Relaxed point defects in SO8La4Se2Cu2 (Ccce)

Each is one defect in a periodic cell, named by the atoms that it adds and removes. Nearby atoms may have rearranged, and its site needn't be the most stable one. Unless it was free, the lattice is the bulk crystal's, which may come from another functional.

One interstitial Se atom (Cu16La32O64S8Se17, charge +1, atomic moments summing to 0.6 μB), loosely relaxed in r2SCAN:
137
Lattice="0 11.6202 0 0 0 11.6203 16.1007 2.9051 5.8102" pbc="T T T"
S 0.004 11.613 0.011
O 0.92 0.819 0.831
O 0.901 6.604 0.838
O 3.678 10.205 1.416
O 3.678 1.485 1.487
O 3.655 4.388 1.455
O 3.672 7.279 1.492
O 0.897 3.727 2.092
O 0.93 9.509 2.095
Se 6.737 5.642 2.626
La 4.89 2.893 2.908
La 2.449 5.824 2.886
S 0.014 8.691 2.92
La 4.928 8.741 2.875
La 2.454 11.604 2.891
Se 6.556 11.664 2.87
O 0.866 2.034 3.701
O 0.929 7.863 3.75
Cu 7.786 7.881 3.767
Cu 8.15 4.124 4.116
Cu 8.126 10.377 4.232
O 3.681 10.128 4.341
O 3.642 1.416 4.39
O 3.599 4.289 4.377
O 3.9 7.225 4.392
Cu 8.059 13.062 4.351
O 0.807 4.926 5.003
O 0.916 10.787 4.999
La 6.357 6.118 5.534
La 2.313 2.771 5.798
Se 6.612 2.92 5.786
La 11.188 2.886 5.816
Se 9.346 5.686 5.773
La 13.588 5.798 5.81
La 2.455 8.729 5.791
La 11.167 8.719 5.818
S 16.071 8.689 5.842
La 4.897 11.633 5.821
La 13.629 11.608 5.816
Se 9.531 11.656 5.831
Se 3.59 5.69 5.905
Se 6.757 9.031 5.952
O 0.803 6.63 6.642
O 0.873 0.788 6.674
O 15.164 7.877 6.674
O 15.22 13.681 6.655
O 12.387 4.32 7.244
O 12.412 10.127 7.232
O 3.654 10.169 7.231
O 3.637 1.477 7.281
Cu 8.037 1.468 7.281
O 3.485 4.332 7.277
O 3.611 7.238 7.323
O 12.355 7.223 7.28
O 12.435 13.043 7.289
Cu 8.133 4.196 7.429
Cu 8.145 10.395 7.516
Cu 7.864 7.732 7.701
O 15.185 4.975 7.835
O 0.825 3.74 7.904
O 0.904 9.505 7.894
O 15.21 10.77 7.908
La 4.865 2.9 8.713
La 13.638 2.898 8.706
Se 6.655 5.845 8.692
La 11.173 5.781 8.721
S 16.071 5.789 8.691
La 4.858 8.721 8.733
La 13.61 8.694 8.716
La 2.432 11.606 8.731
La 11.224 11.623 8.723
Se 9.542 2.827 8.783
La 2.325 5.819 8.841
Se 9.625 8.788 8.814
Se 6.514 11.693 8.753
O 0.885 2.078 9.547
O 15.151 6.589 9.519
O 0.881 7.905 9.595
O 15.222 12.428 9.557
O 3.646 4.343 10.139
O 12.414 4.367 10.133
O 3.664 10.139 10.14
O 12.424 10.188 10.144
O 3.657 1.438 10.18
Cu 8.05 4.316 10.182
O 3.647 7.229 10.205
O 12.407 7.263 10.186
Cu 8.046 10.22 10.171
Cu 8.04 13.012 10.204
O 12.447 13.086 10.191
Cu 8.059 7.308 10.253
O 15.183 3.705 10.817
O 0.868 4.936 10.831
O 15.146 9.518 10.763
O 0.916 10.794 10.8
Se 6.524 2.879 11.543
La 2.441 2.887 11.635
La 11.216 2.876 11.611
La 4.898 5.8 11.622
Se 9.518 5.792 11.589
La 13.607 5.798 11.627
La 2.449 8.729 11.637
La 11.22 8.707 11.617
S 16.025 8.693 11.621
Se 6.548 8.766 11.583
La 4.892 11.638 11.61
Se 9.519 11.611 11.623
La 13.654 11.596 11.618
S 16.081 14.488 11.634
O 15.095 7.89 12.449
O 15.189 13.647 12.448
Cu 8.144 4.119 12.908
Cu 8.055 7.348 12.918
O 12.395 4.318 13.05
O 12.44 10.13 13.047
Cu 8.005 13.05 12.989
O 12.386 7.208 13.111
Cu 8.052 10.16 13.066
O 12.44 13.032 13.092
O 15.158 4.958 13.721
O 15.164 10.784 13.761
Se 9.585 2.769 14.435
Se 9.655 8.812 14.424
La 13.623 2.898 14.534
La 11.163 5.781 14.522
S 16.052 5.796 14.547
La 13.602 8.685 14.54
La 11.228 11.615 14.519
S 16.081 11.623 14.552
O 15.141 6.604 15.385
O 15.196 12.481 15.364
O 12.384 4.368 15.952
O 12.348 7.271 16.013
O 12.408 10.175 15.97
O 12.425 13.087 16.01
O 15.188 3.718 16.625
O 15.182 9.512 16.623

One interstitial Se atom (Cu16La32O64S8Se17, charge -1, atomic moments summing to 0.7 μB), loosely relaxed in r2SCAN:
137
Lattice="0 11.6202 0 0 0 11.6203 16.1007 2.9051 5.8102" pbc="T T T"
O 0.942 0.806 0.836
O 0.95 6.66 0.822
O 3.663 4.363 1.423
O 3.697 10.2 1.421
O 3.7 1.469 1.469
O 3.665 7.306 1.482
O 0.944 3.738 2.111
O 0.927 9.554 2.12
Se 6.499 5.807 2.698
S 0.041 2.907 2.933
La 4.891 2.892 2.893
La 2.491 5.81 2.902
S 0.029 8.702 2.924
La 4.89 8.729 2.895
La 2.478 11.621 2.898
Se 6.609 11.617 2.875
O 0.934 7.859 3.73
O 0.948 2.089 3.765
Cu 7.75 4.065 4.08
Cu 7.777 7.557 4.073
O 3.69 4.324 4.33
O 3.657 10.142 4.317
Cu 8.067 13.043 4.335
O 3.667 1.422 4.367
O 3.69 7.245 4.379
Cu 8.054 10.214 4.355
O 0.936 5.02 4.977
O 0.928 10.802 4.96
Se 6.499 2.689 5.817
La 2.492 2.9 5.814
La 11.304 2.906 5.825
S 0.034 5.821 5.828
La 4.901 5.813 5.812
Se 7.918 5.82 5.824
Se 10.476 5.809 5.823
La 13.699 5.811 5.822
La 2.494 8.716 5.814
La 11.303 8.713 5.818
Se 6.491 8.926 5.814
S 0.026 11.608 5.806
La 4.89 11.621 5.813
Se 9.545 11.627 5.826
La 13.67 11.618 5.822
O 15.227 13.686 6.638
O 0.927 0.79 6.655
O 0.939 6.629 6.67
O 15.258 7.902 6.65
O 3.698 4.376 7.244
O 3.656 1.473 7.31
O 12.604 4.262 7.282
O 3.691 7.294 7.297
O 3.661 10.195 7.256
Cu 8.055 10.192 7.281
O 12.463 10.152 7.26
O 12.462 13.023 7.311
Cu 8.059 13.054 7.316
O 12.602 7.271 7.369
Cu 7.78 4.067 7.561
Cu 7.75 7.555 7.577
O 0.955 3.716 7.869
O 15.257 4.976 7.914
O 0.926 9.566 7.903
O 15.232 10.798 7.885
S 0.046 2.903 8.703
La 4.885 2.889 8.731
Se 9.555 2.923 8.721
La 13.696 2.88 8.749
La 2.494 5.805 8.721
La 11.304 5.816 8.729
S 0.024 8.72 8.709
La 4.886 8.727 8.735
Se 9.539 8.713 8.724
La 13.7 8.737 8.746
La 2.475 11.615 8.727
Se 6.6 11.616 8.745
La 11.215 11.615 8.722
Se 6.489 5.805 8.932
O 0.948 2.071 9.528
O 0.925 7.868 9.509
O 15.229 6.631 9.568
O 15.215 12.402 9.58
O 3.658 4.306 10.15
Cu 8.078 13.065 10.148
O 3.695 1.418 10.208
Cu 8.058 4.349 10.219
O 12.467 4.373 10.166
O 3.66 7.252 10.204
Cu 8.057 7.271 10.208
O 12.466 7.303 10.229
O 3.697 10.149 10.156
Cu 8.05 10.182 10.189
O 12.422 10.19 10.157
O 12.42 13.093 10.206
O 15.228 3.743 10.809
O 0.945 5.005 10.794
O 15.221 9.572 10.842
O 0.946 10.769 10.81
La 2.473 2.896 11.625
Se 6.606 2.875 11.617
La 11.214 2.914 11.628
S 0.043 5.827 11.626
La 4.892 5.808 11.626
Se 9.546 5.818 11.638
La 13.674 5.809 11.632
La 2.479 8.721 11.624
Se 6.599 8.74 11.621
La 11.214 8.709 11.635
S 0.038 11.603 11.627
La 4.929 11.617 11.621
Se 9.516 11.63 11.636
La 13.618 11.619 11.63
O 15.238 7.877 12.447
O 15.213 13.667 12.412
Cu 8.069 4.331 13.05
O 12.465 4.321 13.034
Cu 8.051 1.49 13.103
Cu 8.055 7.311 13.059
O 12.47 7.25 13.097
Cu 8.079 10.14 13.07
O 12.418 10.149 13.058
O 12.419 13.048 13.105
O 15.233 4.986 13.692
O 15.213 10.829 13.671
Se 9.554 2.923 14.55
La 13.701 2.885 14.508
La 11.306 5.808 14.538
La 13.698 8.742 14.514
La 11.212 11.625 14.545
Se 9.554 8.714 14.551
O 15.262 6.644 15.341
O 15.227 12.431 15.371
O 12.605 4.349 15.892
O 12.606 7.359 15.981
O 12.461 10.218 15.952
O 12.468 13.089 16.001
O 15.255 3.716 16.601
O 15.228 9.556 16.618

One interstitial Se atom (Cu16La32O64S8Se17, charge -3, atomic moments summing to 0.6 μB), loosely relaxed in r2SCAN:
137
Lattice="0 11.6202 0 0 0 11.6203 16.1007 2.9051 5.8102" pbc="T T T"
O 0.896 0.857 0.8
O 0.882 6.643 0.821
O 3.624 4.349 1.353
O 3.547 7.317 1.396
O 3.63 10.193 1.361
O 3.722 1.475 1.456
O 0.894 3.718 2.075
O 0.884 9.597 2.081
Se 6.177 5.863 2.51
La 2.463 5.778 2.82
La 4.85 8.684 2.804
Se 6.526 11.471 2.782
La 2.465 11.631 2.845
La 4.966 2.899 2.942
Cu 8.422 4.73 3.449
O 0.901 2.057 3.717
O 0.855 7.883 3.676
Cu 8.121 12.807 4.139
O 3.561 10.071 4.249
O 3.631 1.399 4.337
O 3.639 4.285 4.281
O 3.564 7.258 4.309
Cu 8.061 10.227 4.417
O 0.899 5.028 4.97
Cu 7.971 6.849 4.977
O 0.859 10.806 4.984
Se 7.253 4.589 5.428
La 2.471 2.868 5.777
S 16.069 2.945 5.801
La 11.107 2.97 5.843
La 4.783 5.889 5.756
La 2.372 8.695 5.776
Se 6.613 8.723 5.799
La 4.782 11.468 5.759
La 13.597 11.689 5.823
Se 6.679 1.875 5.949
La 13.608 5.845 5.853
La 11.264 8.79 5.863
Se 9.634 11.528 5.858
Se 10.001 6.098 6.108
O 0.877 0.841 6.634
O 15.22 7.87 6.603
O 15.171 13.747 6.64
O 0.893 6.619 6.682
O 3.68 4.334 7.194
O 3.567 10.129 7.239
O 3.61 1.439 7.281
O 12.44 4.341 7.272
O 3.585 7.305 7.275
Cu 8.067 10.142 7.252
O 12.48 10.204 7.285
O 12.381 13.099 7.302
O 12.603 7.322 7.393
Cu 8.392 4.738 7.522
Cu 8.142 7.363 7.464
Cu 8.245 12.781 7.597
O 15.181 10.86 7.819
O 0.89 3.702 7.864
O 15.181 4.981 7.896
O 0.848 9.586 7.886
La 4.946 2.833 8.606
Se 9.484 2.93 8.746
La 13.6 2.935 8.73
La 2.455 5.77 8.674
S 16.095 5.801 8.716
La 4.856 8.709 8.712
La 2.439 11.614 8.709
La 11.191 11.647 8.737
S 16.075 11.653 8.684
Se 6.529 5.915 8.766
La 11.276 5.913 8.781
Se 9.589 8.81 8.785
La 13.693 8.787 8.759
Se 6.571 11.445 8.856
O 0.901 2.07 9.536
O 0.858 7.904 9.509
O 15.161 12.451 9.529
O 15.207 6.625 9.559
O 3.677 4.279 10.046
O 3.716 1.401 10.149
Cu 8.049 4.516 10.135
O 3.583 7.242 10.133
O 3.615 10.139 10.119
O 12.448 4.408 10.184
Cu 8.042 7.329 10.187
O 12.435 10.244 10.168
Cu 8.037 12.998 10.189
O 12.395 13.142 10.215
O 12.497 7.362 10.263
Cu 8.056 10.066 10.317
O 15.174 3.766 10.794
O 0.926 5.02 10.759
O 15.197 9.593 10.846
O 0.849 10.823 10.773
La 4.837 5.812 11.506
Se 9.613 5.916 11.516
La 2.522 2.876 11.581
Se 6.645 2.902 11.579
La 11.157 2.949 11.64
S 16.067 2.929 11.619
S 0 5.815 11.596
La 2.401 8.723 11.574
Se 6.498 8.673 11.591
S 16.095 8.726 11.633
La 4.934 11.575 11.587
Se 9.559 11.626 11.603
La 13.599 11.672 11.639
La 13.621 5.833 11.665
La 11.191 8.765 11.654
O 15.192 7.879 12.435
O 15.149 13.737 12.445
Cu 7.881 4.779 12.685
Cu 8.026 10.093 12.928
Cu 7.982 12.941 13.018
O 12.391 4.36 13.074
O 12.439 7.293 13.124
O 12.432 10.185 13.06
O 12.405 13.079 13.115
O 15.169 4.973 13.722
O 15.163 10.831 13.663
Cu 8.298 6.928 14.086
Se 9.495 2.729 14.47
S 16.092 5.802 14.526
La 13.642 8.766 14.54
Se 9.526 8.871 14.503
La 11.174 11.645 14.546
S 16.057 11.647 14.51
La 13.569 2.938 14.553
La 11.204 5.893 14.581
O 15.142 12.453 15.347
O 15.209 6.644 15.352
O 12.39 4.402 15.992
O 12.502 7.367 16.034
O 12.468 10.257 15.952
O 12.38 13.157 16.038
O 15.163 3.778 16.608
O 15.186 9.551 16.598

One interstitial S atom (Cu16La32O64S9Se16, charge +2), loosely relaxed in r2SCAN:
137
Lattice="0 11.6202 0 0 0 11.6203 16.1007 2.9051 5.8102" pbc="T T T"
S 0.001 0.039 0.002
O 0.98 6.538 0.801
O 0.912 0.825 0.872
O 3.744 1.449 1.496
O 3.724 4.365 1.454
O 3.727 7.292 1.517
O 3.748 10.212 1.452
O 0.928 9.62 2.097
O 0.917 3.748 2.182
Se 6.714 5.789 2.814
S 0.009 8.719 2.84
La 4.992 2.864 2.881
La 2.535 5.808 2.939
La 4.999 8.745 2.893
La 2.49 11.619 2.899
Se 6.62 11.611 2.909
O 0.925 7.853 3.617
O 0.918 2.018 3.744
Cu 8.074 4.238 4.326
O 3.799 4.302 4.327
Cu 8.077 7.348 4.323
O 3.719 10.168 4.334
Cu 8.075 13.057 4.337
O 3.709 1.411 4.392
O 3.838 7.286 4.382
Cu 8.052 10.167 4.408
O 0.913 10.753 4.945
O 0.894 5.074 4.973
La 5.293 5.782 5.48
La 2.452 2.801 5.707
La 2.455 8.806 5.7
Se 6.605 2.88 5.82
La 11.18 2.913 5.806
Se 9.415 5.806 5.787
La 13.596 5.816 5.811
Se 6.575 8.691 5.836
La 11.172 8.719 5.794
S 0.012 11.572 5.799
La 4.953 11.615 5.824
Se 9.483 11.63 5.825
La 13.602 11.639 5.804
S 16.069 8.576 5.973
O 0.694 7.061 6.257
O 0.95 0.776 6.601
O 15.192 13.711 6.602
S 2.857 5.741 6.776
O 15.106 7.969 6.89
O 12.406 4.339 7.23
O 3.847 4.557 7.219
O 3.697 10.121 7.247
Cu 8.061 10.145 7.245
O 12.368 10.167 7.225
O 3.681 1.546 7.289
Cu 8.046 4.365 7.312
Cu 8.06 7.245 7.33
O 12.337 7.222 7.263
Cu 8.048 13.063 7.311
O 12.404 13.062 7.274
O 3.426 7.086 7.455
O 0.943 3.642 7.737
O 15.25 10.849 7.739
O 15.197 5.011 7.908
O 0.953 9.474 7.96
S 0.034 2.875 8.621
Se 9.477 2.916 8.728
La 13.627 2.907 8.704
Se 6.512 5.813 8.701
La 11.158 5.794 8.712
Se 9.478 8.724 8.724
La 13.516 8.721 8.709
La 2.479 11.618 8.729
Se 6.546 11.597 8.693
La 11.166 11.646 8.707
La 4.898 2.892 8.806
S 16.099 5.798 8.772
La 4.885 8.712 8.815
S 0.008 8.768 8.845
La 2.058 5.854 9.337
O 0.935 2.084 9.488
O 15.185 12.382 9.515
O 15.207 6.572 9.651
O 0.869 8.108 9.865
O 12.413 4.382 10.134
Cu 8.041 7.195 10.101
Cu 8.042 13.016 10.103
O 3.716 1.424 10.204
O 3.553 4.354 10.186
Cu 8.045 4.414 10.153
O 12.358 7.279 10.19
O 3.707 10.138 10.16
Cu 8.043 10.204 10.156
O 12.328 10.216 10.151
O 12.422 13.1 10.184
O 3.614 7.235 10.287
O 15.04 9.449 10.539
O 15.19 3.677 10.805
O 0.919 10.865 10.776
O 0.779 4.606 11.132
S 16.024 8.86 11.469
Se 6.583 2.894 11.57
La 11.2 2.908 11.606
Se 9.487 5.821 11.615
La 13.597 5.815 11.617
Se 6.585 8.71 11.577
La 11.168 8.727 11.629
La 4.976 11.61 11.628
Se 9.483 11.639 11.61
La 13.612 11.613 11.594
La 2.471 2.826 11.714
La 4.931 5.809 11.673
La 2.484 8.791 11.73
O 15.243 8.116 12.469
O 15.251 13.635 12.456
Cu 8.141 4.236 12.974
O 12.392 4.343 13.043
Cu 8.118 7.382 13.015
Cu 8.056 10.17 13.019
O 12.426 10.158 13.039
O 12.399 7.242 13.086
Cu 8.052 13.072 13.056
O 12.424 13.053 13.078
O 15.202 4.924 13.665
O 15.302 10.666 13.956
Se 9.526 2.877 14.504
La 13.612 2.927 14.517
La 11.179 5.815 14.516
La 13.619 8.707 14.517
Se 9.502 8.761 14.523
La 11.21 11.628 14.514
O 15.267 6.695 15.199
O 15.145 12.578 15.307
O 12.396 4.395 15.956
O 12.401 7.278 15.997
O 12.423 10.196 15.957
O 12.39 13.108 15.997
O 15.213 3.811 16.635
O 15.298 9.297 16.571

One interstitial S atom (Cu16La32O64S9Se16, charge -2), loosely relaxed in r2SCAN:
137
Lattice="0 11.6202 0 0 0 11.6203 16.1007 2.9051 5.8102" pbc="T T T"
O 0.944 0.802 0.83
O 0.956 6.67 0.811
O 3.658 4.362 1.409
O 3.7 10.202 1.415
O 3.7 1.474 1.463
O 3.667 7.31 1.472
O 0.944 3.741 2.106
O 0.931 9.556 2.116
Se 6.494 5.804 2.668
S 0.042 2.909 2.931
La 4.899 2.899 2.889
La 2.492 5.811 2.89
S 0.03 8.701 2.913
La 4.902 8.724 2.89
La 2.481 11.625 2.89
Se 6.606 11.618 2.864
O 0.934 7.853 3.715
O 0.955 2.096 3.764
Cu 7.869 4.103 4.101
Cu 7.891 7.498 4.078
O 3.68 4.316 4.31
O 3.655 10.142 4.307
Cu 8.069 13.046 4.331
O 3.669 1.418 4.36
O 3.681 7.259 4.359
Cu 8.057 10.212 4.352
O 0.931 10.807 4.944
O 0.939 5.027 4.97
Se 6.496 2.672 5.803
La 2.498 2.901 5.807
La 11.296 2.977 5.812
S 0.035 5.823 5.824
La 4.885 5.811 5.803
Se 7.811 5.818 5.81
S 10.706 5.816 5.81
La 13.664 5.814 5.812
La 2.494 8.718 5.806
La 11.294 8.653 5.811
Se 6.49 8.939 5.798
S 0.029 11.611 5.793
La 4.901 11.618 5.805
Se 9.545 11.632 5.819
La 13.634 11.625 5.811
O 0.931 0.788 6.646
O 15.265 7.915 6.646
O 15.232 13.678 6.631
O 0.94 6.626 6.671
O 3.66 10.196 7.248
O 3.659 1.472 7.307
O 12.641 4.233 7.297
O 3.694 4.364 7.252
O 3.681 7.305 7.298
O 12.451 10.149 7.25
Cu 8.066 10.18 7.256
O 12.45 13.026 7.303
Cu 8.055 13.06 7.306
O 12.641 7.301 7.393
Cu 7.88 4.091 7.494
Cu 7.877 7.531 7.507
O 0.959 3.713 7.853
O 15.264 4.973 7.915
O 0.929 9.578 7.897
O 15.233 10.804 7.87
S 0.046 2.903 8.689
La 4.901 2.895 8.723
Se 9.552 2.914 8.726
La 13.699 2.872 8.747
La 2.494 5.804 8.716
La 11.294 5.814 8.651
S 0.027 8.729 8.701
La 4.898 8.72 8.722
Se 9.541 8.727 8.73
La 2.482 11.615 8.727
Se 6.599 11.612 8.738
La 11.211 11.62 8.696
La 13.703 8.751 8.751
Se 6.489 5.803 8.933
O 0.949 2.07 9.513
O 0.928 7.875 9.497
O 15.232 6.635 9.565
O 15.22 12.396 9.576
O 3.653 4.301 10.144
O 12.452 4.375 10.148
O 3.706 10.147 10.147
Cu 8.072 13.054 10.145
O 3.697 1.419 10.204
Cu 8.054 4.356 10.208
O 3.656 7.253 10.196
Cu 8.059 7.264 10.176
O 12.451 7.306 10.218
Cu 8.049 10.19 10.188
O 12.412 10.199 10.151
O 12.413 13.093 10.198
O 15.23 3.749 10.801
O 0.946 5.015 10.784
O 15.225 9.581 10.843
O 0.955 10.763 10.808
La 2.466 2.894 11.619
Se 6.606 2.869 11.61
La 11.209 2.931 11.616
S 0.043 5.837 11.617
La 4.897 5.808 11.613
Se 9.541 5.82 11.631
La 13.634 5.814 11.621
La 2.482 8.723 11.617
Se 6.6 8.742 11.611
La 11.211 8.698 11.628
S 0.04 11.597 11.62
La 4.934 11.619 11.616
Se 9.519 11.631 11.63
La 13.604 11.622 11.621
O 15.239 7.874 12.437
O 15.218 13.664 12.395
Cu 8.069 4.331 13.044
O 12.45 4.324 13.024
O 12.411 10.156 13.046
Cu 8.05 1.478 13.09
Cu 8.057 7.309 13.057
O 12.454 7.253 13.096
Cu 8.071 10.149 13.054
O 12.411 13.048 13.092
O 15.234 4.986 13.677
O 15.217 10.842 13.658
Se 9.559 2.909 14.525
La 13.7 2.877 14.49
Se 9.556 8.736 14.532
La 13.702 8.757 14.495
La 11.295 5.817 14.596
La 11.208 11.63 14.551
O 15.269 6.648 15.325
O 15.23 12.436 15.365
O 12.641 4.33 15.85
O 12.645 7.396 15.947
O 12.451 10.222 15.942
O 12.452 13.099 15.992
O 15.264 3.708 16.589
O 15.232 9.568 16.609

One interstitial S atom (Cu16La32O64S9Se16, charge -4), loosely relaxed in r2SCAN:
137
Lattice="0 11.6202 0 0 0 11.6203 16.1007 2.9051 5.8102" pbc="T T T"
S 0.009 11.6 0.018
O 0.909 0.811 0.842
O 0.924 6.645 0.81
O 3.53 4.294 1.345
O 3.664 1.403 1.428
O 3.637 7.235 1.429
O 3.694 10.159 1.394
O 0.879 3.727 2.122
O 0.908 9.519 2.102
Se 6.279 5.422 2.543
Se 6.642 11.641 2.825
La 4.859 2.823 2.858
La 2.468 5.757 2.859
La 4.89 8.633 2.899
S 0.01 8.682 2.919
La 2.476 11.565 2.876
O 0.909 7.847 3.733
O 0.905 2.062 3.76
Cu 7.769 7.833 3.885
Cu 7.803 4.174 4.237
O 3.595 4.249 4.288
O 3.625 10.111 4.32
Cu 8.052 13.046 4.327
O 3.598 1.368 4.351
O 3.634 7.192 4.365
Cu 8.052 10.307 4.52
O 0.875 5.018 4.974
O 0.884 10.802 4.962
S 7.547 6.146 5.363
Se 6.465 2.695 5.778
La 2.454 2.86 5.797
La 11.279 2.951 5.847
La 4.837 5.749 5.765
La 2.478 8.694 5.804
La 11.27 8.744 5.837
La 4.874 11.603 5.794
Se 10.448 5.818 5.913
La 13.624 5.821 5.857
Se 9.585 11.712 5.855
La 13.658 11.651 5.854
Se 6.49 9.054 5.98
O 15.227 7.9 6.642
O 0.893 0.784 6.665
O 0.901 6.628 6.668
O 15.208 13.691 6.667
Cu 8.522 4.692 6.893
O 3.639 4.323 7.231
O 3.607 10.184 7.241
O 3.631 1.454 7.292
Cu 8.033 1.475 7.285
O 12.605 4.25 7.327
O 3.648 7.269 7.275
O 12.446 10.185 7.292
Cu 8.122 10.294 7.331
O 12.439 13.048 7.339
Cu 7.871 7.277 7.384
O 12.612 7.294 7.433
O 0.899 3.703 7.852
O 15.212 4.957 7.921
O 0.9 9.557 7.88
O 15.214 10.769 7.889
Se 9.417 3.073 8.615
La 4.906 2.87 8.683
La 2.464 5.778 8.689
La 11.26 5.848 8.749
La 4.904 8.685 8.698
Se 9.511 8.679 8.662
La 2.473 11.591 8.718
Se 6.547 11.657 8.715
La 11.165 11.655 8.738
La 13.668 2.894 8.776
Se 6.463 5.755 8.829
S 16.092 5.792 8.754
La 13.65 8.765 8.785
O 0.898 2.04 9.493
O 0.893 7.885 9.51
O 15.177 6.598 9.589
O 15.196 12.396 9.561
Cu 8.067 1.503 10.028
O 3.617 4.256 10.089
Cu 8.03 7.176 10.105
O 3.673 10.12 10.129
Cu 8.097 10.228 10.074
O 3.692 1.381 10.179
O 12.422 4.392 10.188
O 3.601 7.212 10.16
O 12.372 10.226 10.173
O 12.389 13.13 10.212
Cu 8.044 4.435 10.261
O 12.412 7.343 10.276
O 15.188 3.75 10.831
O 0.914 4.985 10.785
O 15.181 9.588 10.848
O 0.918 10.759 10.833
Se 6.605 8.746 11.426
Se 6.567 2.827 11.527
La 2.44 2.837 11.58
La 11.145 2.94 11.633
La 4.852 5.739 11.56
S 0.015 5.813 11.614
La 2.486 8.684 11.604
S 16.089 8.731 11.64
La 4.951 11.561 11.596
Se 9.477 11.706 11.55
La 13.581 11.651 11.634
S 16.091 14.513 11.624
La 13.594 5.832 11.662
Se 9.487 5.878 11.691
La 11.145 8.758 11.682
O 15.18 13.668 12.423
O 15.188 7.895 12.456
Cu 8.063 4.244 12.963
O 12.443 10.195 13.034
Cu 8.063 1.529 13.074
O 12.39 4.35 13.052
Cu 7.603 7.144 13.137
O 12.435 7.257 13.124
O 12.387 13.084 13.1
O 15.177 4.982 13.672
O 15.183 10.829 13.675
Cu 7.637 9.466 13.778
La 13.64 2.918 14.51
S 16.096 5.794 14.499
La 13.624 8.767 14.538
S 16.096 11.634 14.511
Se 9.525 2.954 14.566
La 11.216 5.861 14.592
La 11.203 11.65 14.581
Se 9.974 8.889 14.69
O 15.222 6.623 15.339
O 15.206 12.461 15.349
O 12.573 4.379 15.891
O 12.593 7.368 16.036
O 12.555 10.301 15.997
O 12.466 13.136 16.025
O 15.222 3.704 16.612
O 15.215 9.548 16.604

One interstitial S atom (Cu16La32O64S9Se16, charge -1, atomic moments summing to 0.7 μB), loosely relaxed in r2SCAN:
137
Lattice="0 11.6202 0 0 0 11.6203 16.1007 2.9051 5.8102" pbc="T T T"
O 0.944 0.806 0.827
O 0.952 6.663 0.817
O 3.669 4.365 1.415
O 3.698 10.202 1.415
O 3.699 1.473 1.463
O 3.672 7.308 1.473
O 0.948 3.743 2.106
O 0.929 9.555 2.111
Se 6.5 5.811 2.709
S 0.044 2.912 2.928
La 4.898 2.894 2.886
La 2.5 5.813 2.899
S 0.031 8.703 2.915
La 4.896 8.73 2.887
La 2.477 11.623 2.895
Se 6.613 11.616 2.873
O 0.939 7.86 3.72
O 0.952 2.096 3.762
Cu 7.777 4.075 4.075
Cu 7.783 7.546 4.074
O 3.705 4.33 4.325
O 3.663 10.143 4.31
Cu 8.068 13.047 4.335
O 3.674 1.424 4.361
O 3.706 7.243 4.377
Cu 8.053 10.209 4.36
O 0.94 5.019 4.97
O 0.931 10.803 4.954
Se 6.498 2.715 5.808
La 2.502 2.907 5.808
La 11.293 2.946 5.813
S 0.036 5.821 5.819
La 4.944 5.813 5.803
Se 8.072 5.813 5.807
S 10.573 5.814 5.81
La 13.704 5.815 5.811
La 2.5 8.712 5.805
La 11.294 8.682 5.81
Se 6.489 8.897 5.804
S 0.028 11.612 5.797
La 4.896 11.62 5.804
Se 9.542 11.632 5.819
La 13.649 11.621 5.812
O 0.93 0.796 6.644
O 15.263 7.903 6.639
O 15.228 13.686 6.629
O 0.941 6.629 6.662
O 3.716 4.382 7.232
O 12.454 10.148 7.249
O 3.667 10.194 7.247
Cu 8.07 10.169 7.249
O 3.665 1.474 7.301
O 12.611 4.267 7.273
O 3.703 7.292 7.285
O 12.453 13.034 7.299
Cu 8.053 13.064 7.297
O 12.609 7.276 7.357
Cu 7.796 4.082 7.541
Cu 7.788 7.537 7.545
O 0.961 3.719 7.857
O 15.262 4.979 7.908
O 0.93 9.566 7.891
O 15.231 10.801 7.877
S 0.049 2.906 8.691
La 4.895 2.889 8.723
Se 9.551 2.926 8.716
La 13.697 2.881 8.741
La 2.501 5.805 8.709
La 11.294 5.816 8.681
S 0.027 8.722 8.699
La 4.895 8.725 8.725
Se 9.541 8.711 8.714
La 13.701 8.742 8.739
La 2.478 11.616 8.719
Se 6.606 11.612 8.725
La 11.217 11.621 8.708
Se 6.486 5.805 8.892
O 0.95 2.073 9.515
O 0.929 7.872 9.5
O 15.23 6.637 9.56
O 15.219 12.404 9.573
O 3.667 4.307 10.14
O 12.456 4.377 10.146
O 3.701 10.148 10.146
O 12.423 10.194 10.148
Cu 8.074 13.054 10.144
O 3.698 1.419 10.2
Cu 8.052 4.365 10.205
O 3.665 7.253 10.193
Cu 8.064 7.25 10.173
O 12.456 7.303 10.211
Cu 8.051 10.183 10.177
O 12.422 13.096 10.195
O 15.228 3.744 10.798
O 0.949 5.014 10.782
O 15.225 9.572 10.832
O 0.948 10.769 10.802
La 2.473 2.9 11.616
Se 6.61 2.879 11.608
La 11.217 2.921 11.618
S 0.045 5.832 11.617
La 4.894 5.81 11.616
Se 9.542 5.82 11.631
La 13.655 5.811 11.62
La 2.479 8.72 11.617
Se 6.607 8.731 11.607
La 11.214 8.707 11.626
S 0.04 11.603 11.618
La 4.928 11.618 11.614
Se 9.519 11.629 11.628
La 13.62 11.623 11.623
O 15.238 7.878 12.437
O 15.216 13.673 12.407
Cu 8.069 4.335 13.046
O 12.455 4.327 13.031
O 12.42 10.15 13.049
Cu 8.049 1.482 13.09
Cu 8.058 7.309 13.059
O 12.46 7.251 13.095
Cu 8.073 10.145 13.054
O 12.419 13.05 13.095
O 15.234 4.991 13.68
O 15.216 10.829 13.663
Se 9.554 2.922 14.538
La 13.696 2.885 14.497
Se 9.55 8.719 14.546
La 13.699 8.746 14.504
La 11.212 11.627 14.539
La 11.296 5.814 14.563
O 15.267 6.649 15.33
O 15.228 12.434 15.359
O 12.609 4.352 15.885
O 12.453 10.213 15.944
O 12.612 7.359 15.97
O 12.456 13.099 15.994
O 15.259 3.717 16.591
O 15.231 9.563 16.611
